Computed properties of Fr2KYCl6 (Fm-3m)

This crystal was derived from Fr2KYBr6 (Fm-3m; itself a constructed crystal) by replacing Br by Cl.

How was it computed?
r2SCAN: meta-GGA DFT (our DFT code), gave the structure
HSE06: hybrid DFT (VASP), at the r2SCAN geometry
PBEsol: plane-wave DFT (VASP), relaxed for itself

Computing times, on virtual CPUs of a shared AMD EPYC server
Method | k-points | One run
r2SCAN (our DFT code) | 4×4×4 | 47 s on 1 CPU
PBEsol (VASP) | 4×4×4 | not given
r2SCAN+SOC (our DFT code) | 4×4×4 | 68 s on 2 CPUs
MS1 (VASP) | 4×4×4 | not given
HSE06 (VASP) | 2×2×2 | not given
RS-DDH (our DFT code) | 2×2×2 | 66 s on 1 CPU
HSE06+BSE (VASP) | 3×3×3 | not given
One run is the wall time to compute the 10-atom cell from scratch, at fixed geometry with those k-points, plus any analysis of its bands, orbitals and charges, which differs between methods. One run of RS-DDH (our DFT code) leaves out the run for its permittivity. Semilocal runs correct the energies, forces and stresses of HSE06 (VASP) for a coarse k-mesh, and a single run's time leaves them out. The time of a method with +BSE in its name includes its semilocal bands and screening, but not the run whose gap it borrows.

The HSE06 k-mesh is coarse, which can put its gap about 0.05 eV off.

Where are the atoms?
{"space_group": "Fm-3m (No. 225)", "abc_angstrom": [11.23, 11.23, 11.23], "angles": [90, 90, 90], "sites": [["K", "4a", 0, 0, 0], ["Cl", "24e", 0, 0, 0.2659], ["Y", "4b", 0, 0, 0.5], ["Fr", "8c", 0.25, 0.25, 0.25]]}

K has 6 Cl at 2.99 Å; Y has 6 Cl at 2.63 Å.

What is known of its stability?
At 0 K, r2SCAN finds it unstable, with imaginary vibration at the zone centre (down to 27i cm⁻¹).

What does the calculation predict?
Band gap (eV): r2SCAN gives 5.71, HSE06 gives 6.31, PBEsol gives 4.92
Formation energy (eV/atom): r2SCAN gives −2.475, PBEsol gives −2.180
Volume per atom (Å³): r2SCAN gives 35.41, PBEsol gives 34.33
Bulk modulus (GPa): PBEsol gives 18
Harmonic-mean electron mass (m_e): r2SCAN gives 0.391, HSE06 gives 0.386, PBEsol gives 0.375
Mean electronic permittivity: r2SCAN gives 2.56, PBEsol gives 2.75

In r2SCAN the gap is direct; the valence edge is mainly Cl p; the conduction edge is mainly Fr s. r2SCAN+SOC in our DFT code disagrees on the harmonic-mean electron mass, giving 0.857 m_e. The hybrid RS-DDH in our DFT code disagrees on the band gap, giving 8.05 eV. Excitons were added by the Bethe-Salpeter equation (HSE06+BSE, in VASP), on PBEsol bands moved rigidly to the gap of HSE06. In tests, such excitons' binding energies lay up to 35% above those of published calculations. The ions are held still. In a polar crystal their screening weakens the real binding, at times severalfold if it is well under 1 eV. The equation's k-mesh and limited bands can put its refractive index 5% off, or 10% near the absorption edge. HSE06's gap is often 1 to 3 eV too narrow in a wide-gap crystal, and about 1 eV in a thin film, which puts the excitons too low by as much, and an index up to 15% too high. In HSE06+BSE, the lowest direct exciton's binding energy is 1.60 eV, the lowest bright exciton's energy is 5.12 eV and the mean refractive index at 589 nm is 1.79. The binding energy counts from the smallest direct gap, and that exciton is dark or weak.